Relaxed crystal structures

Cr2MoO6 (P42/mnm), relaxed in HSE06:
{"group": "P4_2/mnm", "cell": {"a": 4.574, "c": 8.797}, "sites": [["Mo", "2a", 0, 0, 0], ["Cr", "4e", 0, 0, 0.3354], ["O", "4f", 0.299, 0.299, 0], ["O", "8j", 0.3053, 0.3053, 0.3408]]}

GaCrWO6 (P42nm), relaxed in r2SCAN+U:
{"group": "P4_2nm", "cell": {"a": 4.581, "c": 8.903}, "sites": [["W", "2a", 0, 0, 0], ["Cr", "2a", 0, 0, 0.3341], ["Ga", "2a", 0, 0, 0.6637], ["O", "4c", 0.2993, 0.2993, -0.0002], ["O", "4c", 0.3055, 0.3055, 0.3378], ["O", "4c", 0.3041, 0.3041, 0.6593]]}

GaCrWO6 (P-421m), relaxed in r2SCAN+U:
{"group": "P-42_1m", "cell": {"a": 4.578, "c": 8.908}, "sites": [["W", "2c", 0, 0.5, 0.25], ["Cr", "2c", 0, 0.5, 0.584], ["Ga", "2c", 0, 0.5, 0.9138], ["O", "4e", 0.2993, 0.7993, 0.2506], ["O", "4e", 0.3042, 0.8042, 0.5904], ["O", "4e", 0.305, 0.805, 0.9117]]}

CrRhTeO6 (P-421m), relaxed in r2SCAN+U:
{"group": "P-42_1m", "cell": {"a": 4.578, "c": 9.164}, "sites": [["Te", "2c", 0, 0.5, 0.2527], ["Cr", "2c", 0, 0.5, 0.583], ["Rh", "2c", 0, 0.5, 0.9144], ["O", "4e", 0.2999, 0.7999, 0.2562], ["O", "4e", 0.3074, 0.8074, 0.5866], ["O", "4e", 0.3095, 0.8095, 0.9122]]}

CrRhTeO6 (P42nm), relaxed in r2SCAN+U:
{"group": "P4_2nm", "cell": {"a": 4.577, "c": 9.169}, "sites": [["Te", "2a", 0, 0, 0], ["Cr", "2a", 0, 0, 0.3338], ["Rh", "2a", 0, 0, 0.6654], ["O", "4c", 0.3005, 0.3005, 0.9955], ["O", "4c", 0.3061, 0.3061, 0.3382], ["O", "4c", 0.3111, 0.3111, 0.6641]]}

CrGeNbO6 (P42nm), relaxed in r2SCAN+U:
{"group": "P4_2nm", "cell": {"a": 4.577, "c": 8.903}, "sites": [["Nb", "2a", 0, 0, 0], ["Cr", "2a", 0, 0, 0.3298], ["Ge", "2a", 0, 0, 0.6621], ["O", "4c", 0.3099, 0.3099, 0.0021], ["O", "4c", 0.3087, 0.3087, 0.3227], ["O", "4c", 0.2946, 0.2946, 0.6592]]}

GaCrWO6 (Cmmm), relaxed in r2SCAN+U:
{"group": "Cmmm", "cell": {"a": 6.481, "b": 6.486, "c": 8.886}, "sites": [["W", "2a", 0, 0, 0], ["W", "2c", 0.5, 0, 0.5], ["Cr", "4k", 0, 0, 0.3353], ["Ga", "4l", 0, 0.5, 0.1639], ["O", "4g", 0.299, 0, 0], ["O", "8o", 0.305, 0, 0.3387], ["O", "4j", 0, 0.2014, 0.5], ["O", "8n", 0, 0.1957, 0.1604]]}

GaCrWO6 (Pbcn), relaxed in r2SCAN+U:
{"group": "Pbcn", "cell": {"a": 4.507, "b": 16.612, "c": 4.93}, "sites": [["Cr", "4c", 0, 0.0497, 0.25], ["W", "4c", 0, 0.3841, 0.25], ["Ga", "4c", 0, 0.7243, 0.25], ["O", "8d", 0.2717, 0.1263, 0.4298], ["O", "8d", 0.2643, 0.4599, 0.4081], ["O", "8d", 0.2739, 0.7965, 0.4219]]}

GaCrWO6 (P321), relaxed in r2SCAN+U:
{"group": "P321", "cell": {"a": 8.484, "c": 4.462}, "sites": [["W", "1a", 0, 0, 0], ["W", "2d", "1/3", "2/3", 0.5077], ["Cr", "3e", 0.3551, 0, 0], ["Ga", "3f", 0.6938, 0, 0.5], ["O", "6g", 0.1195, 0.9023, 0.7661], ["O", "6g", 0.4255, 0.5418, 0.7406], ["O", "6g", 0.2286, 0.7805, 0.2692]]}
